Relaxed structures from a DFT study of an O vacancy near the interface of SiO2 on GaN(1-100)

They can include metastable forms and reference structures, such as a clean host or a free molecule. Learned potentials proposed many of the starting structures, and made any amorphous part.

A periodic cell (Ga80H4N80O69Si35, charge +2), relaxed in r2SCAN:
268
Lattice="12.7344 0 0 0 10.3688 0 -0.7418 0.9081 25.2844" pbc="T T T"
N 10.883 4.694 0.412
Ga 10.897 2.721 0.593
N 4.561 4.828 0.594
Ga 10.924 7.921 0.637
Ga 1.39 8.026 0.592
N 10.852 9.876 0.633
N 1.462 10.015 0.593
Ga 1.399 2.779 0.676
N 7.7 4.595 0.694
N 1.386 4.731 0.662
Ga 7.735 7.992 0.692
Ga 4.588 2.868 0.787
Ga 4.547 8.047 0.799
N 4.62 10 0.829
Ga 7.728 2.681 0.943
N 7.696 9.957 0.91
Ga 12.517 0.222 1.482
Ga 9.328 5.347 1.538
Ga 12.473 5.41 1.459
N 12.506 2.172 1.571
Ga 6.155 5.408 1.637
Ga 2.962 5.464 1.576
N 9.34 7.294 1.628
N 12.543 7.362 1.577
Ga 9.347 0.194 1.716
Ga 2.982 0.267 1.685
N 9.401 2.139 1.731
N 2.978 2.219 1.679
N 6.152 7.35 1.685
N 2.915 7.405 1.668
Ga 6.146 0.25 1.835
N 6.105 2.19 1.83
N 12.498 4.771 3.348
Ga 12.505 2.809 3.406
N 2.966 4.796 3.429
N 9.341 4.759 3.42
Ga 12.525 7.992 3.411
N 12.523 9.957 3.374
Ga 2.962 2.841 3.493
Ga 9.367 2.807 3.518
N 6.143 4.786 3.49
Ga 2.934 8.009 3.492
Ga 6.153 7.983 3.516
Ga 9.347 7.955 3.458
N 9.349 9.912 3.527
N 2.96 9.967 3.502
Ga 6.143 2.837 3.6
N 6.144 9.932 3.616
Ga 1.345 5.415 4.326
Ga 10.939 5.405 4.337
Ga 1.346 0.236 4.361
Ga 4.534 0.234 4.45
Ga 7.768 0.213 4.445
Ga 10.959 0.209 4.372
N 1.352 2.192 4.383
N 10.959 2.166 4.417
Ga 4.54 5.429 4.389
Ga 7.761 5.407 4.379
N 1.348 7.367 4.414
N 4.532 7.374 4.428
N 7.758 7.351 4.423
N 10.954 7.354 4.392
N 4.531 2.187 4.462
N 7.769 2.172 4.453
Ga 1.356 2.827 6.209
Ga 10.935 2.819 6.231
N 1.357 4.782 6.197
N 4.552 4.785 6.244
N 7.757 4.773 6.237
N 10.931 4.774 6.207
Ga 1.36 8.006 6.24
Ga 7.756 7.996 6.248
Ga 10.948 7.995 6.224
N 10.943 9.95 6.232
N 1.36 9.963 6.223
Ga 4.547 2.832 6.265
Ga 7.763 2.82 6.264
Ga 4.54 8.005 6.257
N 7.757 9.947 6.283
N 4.54 9.956 6.284
Ga 2.944 5.424 7.126
Ga 6.161 5.415 7.14
Ga 9.352 5.41 7.149
Ga 12.51 5.417 7.14
Ga 2.94 10.603 7.147
Ga 6.151 10.598 7.145
Ga 12.516 10.598 7.146
N 2.944 2.187 7.157
N 6.156 2.184 7.175
N 9.351 2.181 7.194
N 12.515 2.183 7.167
N -0.206 7.369 7.214
N 2.944 7.378 7.21
N 6.143 7.366 7.17
N 9.361 7.362 7.168
Ga 9.357 10.595 7.157
Ga -0.239 2.837 8.975
Ga 2.954 2.839 8.96
Ga 6.17 2.835 8.986
Ga 9.338 2.828 9.018
N -0.228 4.791 9.007
N 2.948 4.793 8.982
N 6.167 4.785 9.002
N 9.349 4.777 9.011
Ga 2.945 8.017 9.045
Ga 6.149 8 8.989
Ga 9.366 8.006 8.985
N -0.224 9.956 9.006
N 2.948 9.968 9.014
N 6.149 9.952 8.992
N 9.344 9.963 9.011
Ga -0.201 8.004 9.05
N 1.365 2.177 9.876
N 4.561 2.18 9.885
Ga 4.556 5.432 9.863
Ga 7.766 5.396 9.937
Ga 1.363 5.458 9.9
N 7.758 7.35 9.874
Ga 1.345 10.59 9.891
Ga 4.569 10.597 9.855
Ga 7.735 10.618 9.882
Ga 10.929 10.61 9.919
N 7.735 2.202 9.972
N 10.928 2.199 9.957
Ga 10.92 5.411 9.96
N 4.546 7.386 9.978
N 10.945 7.365 9.977
N 1.39 7.406 10.096
Ga 1.34 2.902 11.629
Ga 7.78 8.016 11.647
Ga 4.586 2.866 11.663
N 1.357 4.849 11.731
N 4.559 4.808 11.691
N 7.701 9.964 11.703
Ga 7.725 2.831 11.82
Ga 10.926 2.859 11.781
N 7.785 4.771 11.819
N 10.9 4.805 11.833
Ga 4.579 7.985 11.812
Ga 10.945 8.002 11.792
N 1.368 9.932 11.808
N 4.543 9.943 11.757
N 10.939 9.954 11.751
Ga 1.376 7.989 12.004
Ga 2.955 10.73 12.351
N 2.949 2.237 12.532
N -0.168 2.167 12.619
N 6.242 7.322 12.628
Ga 9.318 10.588 12.61
N 9.335 2.147 12.663
Ga 6.152 5.342 12.671
Ga 2.975 5.391 12.653
N 9.308 7.421 12.679
Ga -0.246 10.578 12.729
Ga 6.154 10.556 12.681
N 6.089 2.13 12.751
Ga -0.228 5.393 12.77
Ga 9.336 5.435 12.85
N -0.245 7.347 12.955
N 3.101 7.386 13.081
H 9.369 2.419 13.649
Si 0.036 2.789 14.247
Si 2.891 2.862 14.198
O 2.926 4.448 14.184
O 5.963 4.382 14.215
O 5.928 9.491 14.246
O 9.073 9.785 14.203
O -0.109 4.378 14.271
Si 6.36 7.901 14.264
Si 9.198 8.193 14.274
O -0.202 9.656 14.303
Si 5.755 2.807 14.37
O 9.418 5.069 14.636
Si 12.142 8.121 14.568
O 1.505 2.26 14.764
O 4.255 2.278 14.822
Si 3.608 7.478 14.8
O 7.802 7.614 14.919
O 11.599 2.021 15.037
O 5.166 7.063 14.975
O 10.589 7.805 14.962
H 4.738 9.477 15.009
O 6.63 2.075 15.477
O 3.855 9.11 15.508
O 2.703 6.644 15.796
O 0.122 7.489 15.857
Si 9.305 4.741 16.217
O 7.884 4.045 16.523
Si 11.406 2.41 16.598
O 10.433 3.669 16.67
Si 7.308 2.594 16.857
O 8.364 1.412 17.062
O 0.121 2.787 17.184
O 9.412 5.943 17.291
Si 3.862 9.336 17.288
O 10.898 1.116 17.399
Si 2.751 6.539 17.447
O 2.584 10.295 17.38
Si -0.002 7.645 17.485
O 3.703 7.819 17.788
O 0.219 9.216 17.797
O 3.425 5.2 18.02
O 1.25 6.733 18
O 5.153 9.956 18.018
Si 9.473 1.054 18.151
O 6.39 2.734 18.158
O 11.369 7.249 18.215
Si 1.398 10.051 18.49
Si 9.964 6.572 18.679
O 9.253 9.945 18.672
Si 0.479 2.594 18.755
O 1.675 3.576 19.039
O 0.901 1.073 19.077
O 8.789 7.552 19.239
O 9.425 2.168 19.327
Si 3.123 4.168 19.266
O 4.184 2.962 19.371
Si 5.689 2.376 19.579
O 11.941 3 19.636
O 2.076 9.116 19.593
Si 5.593 10.332 19.62
Si 8.557 9.046 19.809
O 10.327 5.603 19.938
O 6.98 9.502 19.943
Si 10.654 2.383 20.382
O 4.35 9.919 20.608
O 3.029 4.962 20.652
O 11.043 0.916 20.897
O 6.379 3.151 20.852
O 3.691 7.468 20.91
Si 3.055 8.937 20.86
O 5.499 5.634 21.141
O 8.133 5.127 21.187
O 9.407 9.229 21.185
Si 9.744 5.014 21.342
O 10.168 3.454 21.473
Si 3.949 5.99 21.464
Si 6.663 4.591 21.577
O 12.06 8.97 21.76
Si 10.752 9.95 21.765
O 2.058 9.134 22.097
O 10.333 5.73 22.702
Si 0.587 9.27 22.776
O 3.488 5.861 23.023
O 0.331 10.856 23.099
O 6.622 4.613 23.2
O 10.552 10.472 23.272
O 2.638 0.868 23.839
O 8.215 11.008 23.823
O 8.252 6.547 23.911
O 5.433 11.051 23.887
Si 9.858 6.445 24.09
O 5.627 6.812 24.107
O 0.56 8.407 24.137
Si 6.875 5.818 24.241
Si 9.744 1.035 24.274
Si 1.102 1.271 24.252
Si 4.032 6.632 24.331
O 10.404 7.917 24.347
O 10.07 2.603 24.362
O 0.793 2.835 24.36
Si 6.867 1.139 24.549
Si 4.036 1.285 24.499
O 4.083 2.881 24.534
O 3.477 8.113 24.505
H 7.053 8.695 24.471
O 6.976 2.709 24.675
H 0.674 5.976 24.979

A periodic cell (Ga80H4N80O69Si35), relaxed in r2SCAN:
268
Lattice="12.7344 0 0 0 10.3688 0 -0.7418 0.9081 25.2844" pbc="T T T"
N 10.897 4.701 0.395
Ga 10.912 2.728 0.584
N 4.579 4.835 0.599
Ga 10.939 7.929 0.63
Ga 1.403 8.039 0.593
N 10.865 9.885 0.63
N 1.478 10.029 0.587
Ga 1.414 2.791 0.673
N 7.714 4.602 0.679
N 1.403 4.744 0.654
Ga 7.748 8 0.686
Ga 4.605 2.878 0.788
Ga 4.562 8.053 0.793
N 4.637 10.008 0.818
Ga 7.744 2.691 0.939
N 7.712 9.965 0.9
Ga 12.532 0.234 1.483
Ga 9.342 5.356 1.529
Ga 12.487 5.42 1.454
N 12.521 2.185 1.561
Ga 6.174 5.417 1.635
Ga 2.977 5.475 1.577
N 9.353 7.303 1.615
N 12.555 7.372 1.569
Ga 9.361 0.204 1.713
Ga 2.999 0.278 1.682
N 9.417 2.15 1.721
N 2.994 2.229 1.67
N 2.93 7.417 1.661
N 6.167 7.36 1.676
Ga 6.162 0.259 1.83
N 6.122 2.199 1.824
N 12.512 4.784 3.335
Ga 12.52 2.821 3.403
N 2.98 4.808 3.42
N 9.355 4.771 3.405
Ga 12.539 8.004 3.409
N 12.538 9.969 3.362
Ga 9.383 2.819 3.514
Ga 2.977 2.852 3.491
N 6.16 4.797 3.48
Ga 2.95 8.022 3.491
Ga 6.168 7.994 3.514
Ga 9.361 7.966 3.454
N 9.363 9.924 3.516
N 2.976 9.979 3.49
Ga 6.159 2.848 3.598
N 6.159 9.944 3.603
Ga 1.36 5.428 4.327
Ga 10.954 5.418 4.334
Ga 1.362 0.248 4.36
Ga 4.55 0.246 4.449
Ga 7.782 0.225 4.445
Ga 10.974 0.221 4.371
N 1.367 2.205 4.368
N 4.546 2.2 4.449
N 7.785 2.184 4.44
N 10.973 2.179 4.403
Ga 4.556 5.441 4.39
Ga 7.777 5.419 4.379
N 1.363 7.379 4.401
N 4.548 7.386 4.415
N 7.773 7.363 4.412
N 10.967 7.367 4.378
Ga 1.372 2.838 6.208
Ga 10.951 2.831 6.228
N 1.372 4.794 6.182
N 4.568 4.797 6.229
N 7.771 4.786 6.222
N 10.945 4.787 6.189
Ga 1.378 8.019 6.239
Ga 7.768 8.01 6.25
Ga 10.965 8.009 6.224
N 1.376 9.975 6.203
N 10.961 9.963 6.214
Ga 4.562 2.843 6.265
Ga 7.776 2.832 6.263
Ga 4.555 8.019 6.258
N 4.554 9.969 6.266
N 7.769 9.961 6.269
N -0.205 2.195 7.148
N 2.959 2.199 7.138
Ga -0.209 5.43 7.139
Ga 2.96 5.436 7.129
Ga 6.174 5.429 7.144
Ga 9.366 5.423 7.146
N 9.376 7.374 7.15
Ga -0.198 10.608 7.149
Ga 9.373 10.606 7.15
N 6.171 2.198 7.157
N 9.367 2.194 7.176
N -0.191 7.382 7.196
N 2.96 7.388 7.193
N 6.157 7.379 7.159
Ga 2.955 10.613 7.154
Ga 6.16 10.609 7.154
Ga -0.216 2.842 8.974
Ga 2.97 2.843 8.96
Ga 6.176 2.844 8.986
Ga 9.351 2.838 9.015
N -0.214 4.8 8.986
N 2.965 4.801 8.964
N 6.18 4.797 8.986
N 9.362 4.788 8.991
Ga 2.963 8.031 9.05
Ga 6.152 8.019 8.999
Ga 9.38 8.02 8.982
N -0.198 9.971 8.983
N 2.962 9.976 8.984
N 6.154 9.969 8.977
N 9.363 9.975 8.983
Ga -0.173 8.023 9.051
N 1.379 2.186 9.851
N 4.575 2.192 9.861
N 7.75 2.215 9.948
N 10.942 2.207 9.935
Ga 4.569 5.445 9.873
Ga 7.777 5.41 9.934
Ga 10.934 5.42 9.95
Ga 1.38 5.465 9.899
N 7.774 7.362 9.854
Ga 1.385 10.59 9.929
Ga 4.558 10.601 9.9
Ga 7.747 10.627 9.869
Ga 10.954 10.615 9.905
N 4.558 7.396 9.971
N 10.962 7.374 9.951
N 1.407 7.41 10.074
Ga 1.39 2.884 11.626
Ga 7.782 8.035 11.641
Ga 4.566 2.854 11.662
N 1.373 4.849 11.71
N 4.573 4.811 11.68
N 4.538 9.968 11.721
N 7.731 9.981 11.667
N 10.956 9.963 11.722
Ga 7.722 2.839 11.812
Ga 10.947 2.86 11.771
N 7.795 4.78 11.796
N 10.91 4.809 11.809
Ga 4.584 8.033 11.835
Ga 10.964 8.014 11.775
N 1.388 9.949 11.755
Ga 1.42 8.03 12.012
N 2.961 2.242 12.513
N -0.154 2.168 12.599
N 9.347 2.154 12.639
N 6.257 7.336 12.605
Ga 9.332 10.59 12.591
N 6.101 2.143 12.724
Ga -0.202 5.398 12.736
Ga 2.993 5.431 12.653
Ga 6.157 5.377 12.662
N 9.328 7.423 12.652
Ga -0.198 10.564 12.692
Ga 2.967 10.63 12.712
Ga 6.143 10.551 12.658
Ga 9.342 5.44 12.83
N -0.232 7.347 12.918
N 3.107 7.392 13.094
H 9.38 2.429 13.623
Si 0.049 2.802 14.221
Si 2.905 2.88 14.157
O -0.155 4.386 14.243
O 6.029 4.399 14.196
O 2.91 4.468 14.158
O 6.104 9.543 14.181
O 9.17 9.781 14.189
H 2.877 10.297 14.187
Si 5.774 2.829 14.339
Si 6.376 7.969 14.251
Si 9.22 8.185 14.257
O -0.242 9.645 14.277
Si 12.15 8.101 14.531
O 9.395 5.02 14.616
O 1.511 2.319 14.763
O 4.279 2.362 14.82
O 5.207 7.082 14.936
Si 3.637 7.524 14.875
O 7.83 7.605 14.891
O 10.605 7.751 14.944
O 11.622 2.023 15.027
O 6.666 2.105 15.445
O 3.728 8.965 15.66
O 2.813 6.518 15.825
O 0.155 7.441 15.798
Si 9.309 4.728 16.201
Si 11.416 2.403 16.581
O 7.899 4.045 16.586
O 10.443 3.663 16.663
Si 7.29 2.592 16.849
O 8.328 1.397 17.088
O 0.118 2.766 17.209
O 9.444 5.944 17.263
Si 3.884 9.238 17.271
O 10.881 1.113 17.378
Si 0.051 7.593 17.424
Si 2.785 6.474 17.459
O 2.711 10.314 17.581
O 0.319 9.161 17.709
O 3.656 7.764 17.936
O 1.247 6.628 17.959
O 5.223 9.822 18.009
Si 9.467 1.062 18.145
O 6.345 2.717 18.14
O 3.437 5.131 18.079
O 11.407 7.254 18.181
Si 1.427 9.997 18.515
Si 10.003 6.579 18.639
O 9.269 9.966 18.711
Si 0.473 2.528 18.768
O 0.817 0.989 19.088
O 1.7 3.46 19.083
O 8.829 7.554 19.216
O 9.434 2.185 19.317
Si 3.124 4.105 19.307
O 4.197 2.917 19.468
Si 5.703 2.32 19.578
Si 5.596 10.253 19.576
O 11.957 2.984 19.666
O 1.953 9.038 19.687
Si 8.573 9.032 19.815
O 10.346 5.61 19.915
O 6.997 9.461 19.98
Si 10.649 2.388 20.382
O 4.332 9.861 20.563
O 2.99 4.911 20.694
O 6.434 3.11 20.84
O 11.011 0.922 20.924
Si 3.038 8.893 20.863
O 3.674 7.426 20.963
O 5.474 5.57 21.142
O 8.13 5.144 21.155
O 9.428 9.193 21.2
Si 9.744 5.03 21.31
O 10.158 3.469 21.465
Si 3.927 5.938 21.48
Si 6.676 4.561 21.552
O 12.084 8.979 21.763
Si 10.761 9.94 21.771
O 2.101 9.136 22.151
O 10.33 5.746 22.679
Si 0.612 9.278 22.777
O 3.487 5.818 23.051
O 0.347 10.866 23.098
O 6.663 4.605 23.181
O 10.568 10.454 23.286
O 2.653 0.894 23.834
O 8.232 11.018 23.815
O 8.26 6.562 23.902
O 5.449 11.064 23.878
Si 9.867 6.452 24.073
O 5.637 6.798 24.082
O 0.561 8.417 24.142
Si 1.115 1.286 24.248
Si 6.891 5.814 24.222
Si 9.762 1.036 24.271
Si 4.044 6.623 24.33
O 10.415 7.922 24.338
O 10.091 2.604 24.353
O 0.803 2.849 24.353
Si 6.884 1.147 24.542
Si 4.053 1.299 24.494
O 4.107 2.895 24.532
O 3.497 8.107 24.502
H 7.05 8.703 24.463
O 6.994 2.716 24.671
H 0.692 5.99 24.972

A periodic cell (Ga80H4N80O69Si35, charge +1, net moment 1 μB), relaxed in r2SCAN:
268
Lattice="12.7344 0 0 0 10.3688 0 -0.7418 0.9081 25.2844" pbc="T T T"
N 10.902 4.71 0.401
Ga 10.916 2.736 0.59
N 4.585 4.846 0.602
Ga 10.942 7.938 0.639
Ga 1.405 8.048 0.609
N 10.864 9.895 0.633
N 1.48 10.037 0.588
Ga 1.416 2.8 0.678
N 7.72 4.616 0.688
N 1.406 4.752 0.659
Ga 7.751 8.01 0.693
Ga 4.607 2.885 0.793
Ga 4.564 8.065 0.8
N 4.638 10.02 0.817
Ga 7.746 2.699 0.945
N 7.712 9.976 0.897
Ga 12.533 0.242 1.49
Ga 9.35 5.366 1.545
Ga 12.494 5.427 1.466
N 12.523 2.192 1.562
Ga 2.978 5.482 1.586
N 9.356 7.312 1.618
N 12.557 7.38 1.574
Ga 9.361 0.213 1.721
Ga 3 0.287 1.688
N 2.996 2.238 1.671
N 9.419 2.158 1.721
Ga 6.176 5.428 1.652
N 2.935 7.424 1.662
N 6.17 7.369 1.677
Ga 6.163 0.268 1.835
N 6.124 2.208 1.824
N 12.514 4.788 3.339
Ga 12.521 2.825 3.408
N 2.982 4.812 3.422
N 9.358 4.774 3.41
Ga 12.54 8.009 3.416
N 12.539 9.973 3.363
Ga 9.384 2.822 3.519
Ga 2.978 2.856 3.495
N 6.161 4.801 3.485
Ga 2.952 8.026 3.496
Ga 6.169 8 3.52
Ga 9.362 7.972 3.461
N 9.363 9.929 3.518
N 2.977 9.983 3.49
Ga 6.16 2.852 3.603
N 6.16 9.949 3.604
Ga 1.361 5.43 4.332
Ga 10.956 5.42 4.341
Ga 7.781 0.228 4.449
Ga 10.975 0.224 4.375
Ga 1.362 0.251 4.364
N 1.367 2.207 4.368
N 4.547 2.203 4.449
N 7.786 2.187 4.439
N 10.974 2.181 4.404
Ga 4.556 5.444 4.396
Ga 7.778 5.423 4.385
N 1.365 7.382 4.402
N 4.55 7.389 4.416
N 7.774 7.366 4.413
N 10.968 7.369 4.381
Ga 4.55 0.249 4.452
Ga 1.371 2.837 6.209
Ga 10.951 2.83 6.23
N 1.371 4.793 6.184
N 4.567 4.796 6.231
N 7.771 4.785 6.225
N 10.945 4.786 6.192
Ga 1.377 8.019 6.242
Ga 10.964 8.009 6.227
N 1.375 9.975 6.204
N 10.96 9.963 6.215
Ga 4.561 2.842 6.266
Ga 7.776 2.831 6.264
Ga 4.554 8.019 6.26
Ga 7.768 8.01 6.252
N 4.554 9.968 6.267
N 7.768 9.96 6.27
N -0.205 2.193 7.149
N 2.958 2.196 7.136
Ga -0.21 5.428 7.141
Ga 2.959 5.434 7.13
Ga 6.174 5.427 7.144
Ga 9.366 5.421 7.147
Ga -0.199 10.607 7.149
N 6.171 2.195 7.155
N 9.367 2.192 7.176
N -0.192 7.379 7.197
N 2.959 7.386 7.193
N 6.157 7.377 7.159
N 9.375 7.372 7.151
Ga 2.955 10.611 7.153
Ga 6.159 10.607 7.155
Ga 9.373 10.605 7.151
Ga -0.217 2.838 8.973
Ga 2.968 2.839 8.956
Ga 6.175 2.84 8.982
Ga 9.351 2.833 9.013
N -0.217 4.795 8.988
N 2.963 4.797 8.966
N 6.179 4.792 8.986
N 9.36 4.784 8.993
Ga -0.177 8.019 9.049
Ga 2.961 8.027 9.046
Ga 6.152 8.016 8.996
Ga 9.377 8.016 8.981
N -0.201 9.967 8.983
N 2.96 9.972 8.983
N 6.152 9.965 8.978
N 9.361 9.971 8.985
N 1.378 2.18 9.851
N 4.573 2.186 9.855
N 7.749 2.208 9.945
N 10.941 2.202 9.937
Ga 4.569 5.44 9.867
Ga 7.776 5.405 9.93
Ga 10.932 5.415 9.95
Ga 1.377 5.459 9.896
N 7.771 7.357 9.856
Ga 1.382 10.585 9.924
Ga 4.556 10.595 9.896
Ga 7.745 10.621 9.868
Ga 10.951 10.611 9.904
N 4.556 7.39 9.968
N 10.958 7.368 9.951
N 1.405 7.403 10.072
Ga 4.563 2.848 11.648
Ga 1.388 2.877 11.621
Ga 7.778 8.028 11.64
N 1.368 4.84 11.71
N 4.574 4.805 11.677
N 4.533 9.961 11.72
N 7.728 9.974 11.671
N 10.951 9.957 11.723
Ga 7.723 2.832 11.802
Ga 10.946 2.853 11.769
N 7.793 4.774 11.795
N 10.906 4.802 11.814
Ga 4.583 8.027 11.823
Ga 10.956 8.008 11.77
N 1.384 9.943 11.752
Ga 1.409 8.024 11.995
N 2.962 2.24 12.513
N 9.345 2.147 12.639
N -0.153 2.161 12.603
Ga 2.99 5.416 12.638
N 6.251 7.329 12.61
Ga 9.329 10.583 12.591
N 6.097 2.136 12.712
Ga -0.206 5.389 12.735
Ga 6.157 5.369 12.657
N 9.322 7.413 12.658
Ga 6.138 10.542 12.652
Ga -0.201 10.556 12.688
Ga 2.962 10.626 12.702
Ga 9.337 5.431 12.827
N -0.238 7.34 12.913
N 3.102 7.38 13.081
H 9.374 2.428 13.621
Si 0.057 2.796 14.218
Si 2.914 2.878 14.153
O -0.163 4.379 14.249
O 6.043 4.391 14.201
O 2.927 4.466 14.155
Si 6.37 7.967 14.249
O 6.091 9.54 14.187
O 9.168 9.775 14.193
H 2.86 10.312 14.18
Si 5.774 2.822 14.315
Si 9.214 8.179 14.258
O -0.251 9.639 14.277
Si 12.14 8.094 14.515
O 9.361 4.992 14.623
O 1.52 2.327 14.772
O 4.288 2.36 14.826
Si 3.622 7.504 14.833
O 5.195 7.091 14.949
O 7.822 7.604 14.899
O 10.599 7.739 14.948
O 11.647 2.004 15.042
O 6.684 2.078 15.408
O 3.675 8.954 15.628
O 2.798 6.51 15.804
O 0.153 7.435 15.785
Si 9.302 4.703 16.201
Si 11.433 2.394 16.583
O 7.891 4.019 16.635
O 10.423 3.624 16.663
Si 7.33 2.538 16.792
O 8.363 1.354 17.057
O 0.119 2.79 17.234
Si 3.84 9.211 17.218
O 9.454 5.91 17.272
O 10.916 1.104 17.408
Si 2.758 6.468 17.425
Si 0.045 7.595 17.4
O 2.735 10.325 17.602
O 0.339 9.161 17.687
O 3.639 7.755 17.919
O 1.233 6.625 17.95
O 5.238 9.747 17.963
Si 9.489 1.052 18.141
O 6.346 2.578 18.102
O 3.404 5.127 18.066
O 11.405 7.269 18.17
Si 1.424 10.001 18.508
Si 10.028 6.553 18.632
O 9.258 9.962 18.718
Si 0.449 2.525 18.79
O 0.811 0.985 19.09
O 1.686 3.438 19.147
O 8.844 7.526 19.207
O 9.41 2.18 19.306
Si 3.068 4.158 19.319
O 4.202 2.992 19.478
Si 5.582 9.958 19.527
Si 5.724 2.567 19.552
O 11.934 2.977 19.687
O 1.954 9.04 19.681
Si 8.633 8.992 19.818
O 10.384 5.61 19.921
O 7.011 9.383 19.981
Si 10.615 2.389 20.39
O 4.338 9.853 20.538
O 2.975 4.965 20.698
O 6.506 3.194 20.806
O 10.97 0.919 20.92
Si 3.001 8.886 20.876
O 3.708 7.455 20.964
O 5.472 5.586 21.131
O 8.153 5.231 21.152
O 9.437 9.169 21.213
Si 9.769 5.056 21.323
O 10.109 3.476 21.46
Si 3.929 5.965 21.502
Si 6.717 4.654 21.58
O 12.088 8.991 21.766
Si 10.762 9.944 21.792
O 2.094 9.147 22.159
O 10.355 5.756 22.689
Si 0.601 9.294 22.8
O 3.489 5.841 23.058
O 0.346 10.882 23.099
O 6.684 4.629 23.187
O 10.564 10.464 23.294
O 2.654 0.905 23.828
O 8.229 11.037 23.808
O 8.274 6.567 23.895
O 5.448 11.082 23.869
Si 9.881 6.463 24.09
O 5.643 6.802 24.067
Si 6.905 5.837 24.249
O 0.564 8.426 24.152
Si 9.758 1.05 24.283
Si 1.118 1.299 24.257
Si 4.053 6.638 24.349
O 10.421 7.937 24.339
O 10.091 2.617 24.351
O 0.806 2.861 24.353
Si 6.883 1.162 24.546
Si 4.052 1.312 24.498
O 4.103 2.909 24.528
O 3.511 8.125 24.499
H 7.053 8.708 24.469
O 6.988 2.733 24.668
H 0.694 6 24.977
